Relaxed structures: P2/c MgWO4(11-1) on P21/c ZrO2(11-1)

1 cell of MgWO4(11-1) on 1 of ZrO2(11-1), with [101] along [101]; the film is strained by +0.6% and −0.5% in the plane and +0.1% along its normal. The learned potential PET-MAD placed the film on the substrate, for up to three pairs of terminations. DFT then relaxed up to 6 Å on each side of the interface, with the rest of the substrate held and the rest of the film rigid, and the same atoms of each slab alone.

The interface (14 Mg, 104 O, 14 W and 24 Zr atoms), relaxed in r2SCAN+rVV10:
156
Lattice="6.7735 0 0 3.2502 6.5664 0 0 0 53.76" pbc="T T F"
O 4.405 2.139 7.455
O 1.409 1.271 7.903
O 6.147 4.508 7.991
Zr 6.158 2.23 8.347
O 6.006 0.114 8.383
O 3.123 4.295 8.604
Zr 4.511 5.889 8.622
Zr 3.013 2.236 8.886
Zr 7.934 5.181 8.901
O 3.235 0.074 9.417
O 7.782 3.197 9.601
O 4.978 2.363 9.953
O 4.263 6.176 10.591
O 8.239 5.456 10.983
O 2.769 2.034 11.177
Zr 6.24 6.392 11.522
O 6.053 4.342 11.671
Zr 8.021 3.399 11.758
Zr 4.729 2.778 11.945
O 6.696 1.851 12.074
Zr 9.738 6.395 12.216
O 3.222 4.189 12.538
O 4.497 0.752 12.721
O 4.926 6.53 13.099
O 7.801 3.821 13.783
O 4.98 3.032 14.161
O 9.509 6.17 14.351
Zr 2.99 3.955 14.682
O 2.789 1.919 14.837
Zr 4.752 1.017 14.945
Zr 1.475 0.35 15.103
O 6.688 6.014 15.211
Zr 6.487 3.979 15.367
O 6.742 1.763 15.698
O 4.497 4.901 15.888
O 8.45 4.113 16.265
O 4.551 1.404 16.95
O 1.73 0.616 17.327
O 6.259 3.754 17.517
Zr 6.514 1.538 17.849
O 9.563 6.069 18.004
Zr 4.752 5.167 18.112
Zr 8.249 4.5 18.27
O 3.438 3.598 18.378
Zr 3.237 1.562 18.533
O 6.742 5.913 18.864
O 1.247 2.485 19.055
O 5.2 1.696 19.432
O 4.551 5.554 20.116
O 8.508 4.738 20.492
O 3.022 1.361 20.68
Zr 6.52 5.692 21.009
Zr 1.506 2.741 21.257
O 6.313 3.68 21.319
O 6.932 1.177 21.403
Zr 5 2.055 21.462
Zr 3.234 5.746 21.708
O 3.48 3.506 22.115
O 4.77 0.032 22.208
O 5.199 6.062 22.563
O 8.086 2.783 23.302
O 5.275 2.117 23.65
O 3.073 5.646 23.876
Zr 3.237 3.161 24.242
O 6.955 5.332 24.466
Zr 5.086 0.258 24.628
Zr 5.069 6.161 24.578
Zr 6.777 3.306 24.79
O 3.184 1.204 24.975
O 4.834 4.159 25.023
O 1.873 3.574 25.629
O 6.748 1.358 25.65
O 4.732 6.133 26.736
O 8.686 6.172 26.695
O 6.423 4.021 27.101
Mg 8.446 4.239 27.466
W 6.709 0.816 27.571
O 3.677 3.663 27.694
O 1.318 1.974 27.848
W 5.062 4.76 27.979
Mg 3.291 1.63 28.095
O 5.364 1.68 28.402
O 6.409 6.268 28.733
O 3.631 6.136 28.902
O 8.169 4.378 29.555
O 5.46 4.259 29.753
O 3.167 2.326 30.028
Mg 5.188 2.372 30.451
W 6.828 5.732 30.497
O 7.205 1.954 30.623
O 4.942 0.293 30.753
W 1.79 3.087 30.891
Mg 3.44 6.429 30.92
O 5.458 6.485 31.37
O 3.174 4.548 31.64
O 7.235 4.432 31.824
O 4.938 2.645 32.47
O 2.226 2.532 32.658
O 6.719 0.592 32.918
Mg 1.962 0.644 33.371
W 3.594 3.995 33.403
O 3.982 0.221 33.537
O 4.965 5.122 33.668
W 5.352 1.348 33.803
Mg 6.984 4.699 33.834
O 9.001 4.752 34.287
O 6.721 2.812 34.547
O 4.009 2.698 34.736
O 1.718 0.907 35.38
O 5.78 0.793 35.568
O 6.75 5.419 35.829
W 7.148 2.256 36.313
Mg 8.766 5.472 36.281
O 4.013 5.049 36.447
O 1.745 3.383 36.579
Mg 3.765 2.96 36.745
W 5.383 6.176 36.713
O 5.781 3.013 37.197
O 3.501 1.073 37.458
O 0.789 0.959 37.646
O 8.522 5.734 38.291
O 5.81 5.621 38.479
O 3.53 3.681 38.739
W 3.928 0.518 39.224
Mg 5.547 3.733 39.192
O 7.566 3.311 39.358
O 5.299 1.644 39.489
W 8.937 4.437 39.623
Mg 7.318 1.222 39.655
O 2.562 1.275 40.108
O 3.531 5.901 40.368
O 7.594 5.787 40.556
O 5.302 3.997 41.222
O 2.588 3.889 41.378
O 7.084 1.945 41.653
Mg 2.355 1.981 42.013
W 3.979 5.332 42.132
O 4.379 1.572 42.284
O 5.33 6.469 42.421
W 5.746 2.704 42.567
Mg 7.353 6.022 42.604
O 9.389 6.077 43.038
O 7.037 4.159 43.348
O 4.345 4.056 43.491
O 2.1 2.258 43.961
O 6.102 2.14 44.336
O 3.897 0.154 44.614
Mg 5.974 0.19 44.947
W 7.387 3.687 45.202
W 2.548 1.156 45.297
Mg 4.083 4.217 45.525
O 8.864 4.754 45.501
O 4.432 6.452 45.522
O 6.015 4.346 46.054
O 3.589 2.209 46.303
O 7.809 2.328 46.284

The strained slab of P2/c MgWO4(11-1) alone (14 Mg, 56 O and 14 W atoms), relaxed in r2SCAN+rVV10:
84
Lattice="6.7735 0 0 3.2502 6.5664 0 0 0 33.6" pbc="T T F"
O 4.737 6.108 7.018
O 8.96 6.211 7.009
O 6.527 4.088 7.273
O 1.349 1.985 7.79
O 3.695 3.686 7.834
Mg 8.469 4.215 7.781
W 6.761 0.703 7.999
W 5.163 4.765 8.124
Mg 3.328 1.67 8.359
O 5.411 1.695 8.698
O 6.442 6.286 8.977
O 3.686 6.177 9.346
O 8.209 4.375 9.822
O 5.511 4.269 9.978
O 3.166 2.343 10.28
Mg 5.198 2.404 10.707
W 6.797 5.722 10.754
O 7.221 1.966 10.893
O 4.922 0.285 11.027
W 1.804 3.101 11.175
Mg 3.419 6.448 11.294
O 5.46 6.49 11.66
O 3.187 4.546 11.932
O 7.244 4.434 12.094
O 4.952 2.647 12.757
O 2.241 2.533 12.946
O 6.734 0.593 13.206
Mg 1.977 0.646 13.659
W 3.609 3.997 13.69
O 3.997 0.223 13.825
O 4.98 5.123 13.956
W 5.367 1.35 14.09
Mg 7 4.701 14.122
O 9.016 4.754 14.575
O 6.736 2.813 14.835
O 4.024 2.7 15.023
O 1.733 0.908 15.668
O 5.795 0.795 15.856
O 6.765 5.421 16.116
W 7.163 2.258 16.601
Mg 8.781 5.473 16.569
O 4.028 5.051 16.735
O 1.76 3.385 16.866
Mg 3.78 2.962 17.032
W 5.398 6.178 17.001
O 5.796 3.015 17.485
O 3.516 1.075 17.745
O 0.804 0.961 17.934
O 8.537 5.736 18.578
O 5.825 5.622 18.767
O 3.545 3.682 19.027
W 3.943 0.519 19.511
Mg 5.562 3.735 19.48
O 7.581 3.312 19.645
O 5.314 1.646 19.777
Mg 7.333 1.224 19.943
W 8.952 4.439 19.911
O 2.577 1.276 20.396
O 3.547 5.902 20.656
O 7.609 5.789 20.844
O 5.317 3.999 21.509
O 2.603 3.89 21.666
O 7.099 1.946 21.941
Mg 2.37 1.983 22.301
W 3.994 5.333 22.42
O 4.394 1.573 22.571
O 5.345 6.471 22.708
W 5.761 2.706 22.854
Mg 7.368 6.024 22.892
O 9.403 6.079 23.326
O 7.052 4.161 23.635
O 4.36 4.058 23.779
O 2.115 2.26 24.249
O 6.117 2.141 24.623
O 3.912 0.156 24.901
Mg 5.989 0.192 25.235
W 7.402 3.688 25.489
W 2.563 1.158 25.585
Mg 4.098 4.219 25.812
O 8.879 4.756 25.789
O 4.447 6.453 25.81
O 6.03 4.348 26.341
O 3.604 2.21 26.591
O 7.824 2.33 26.572
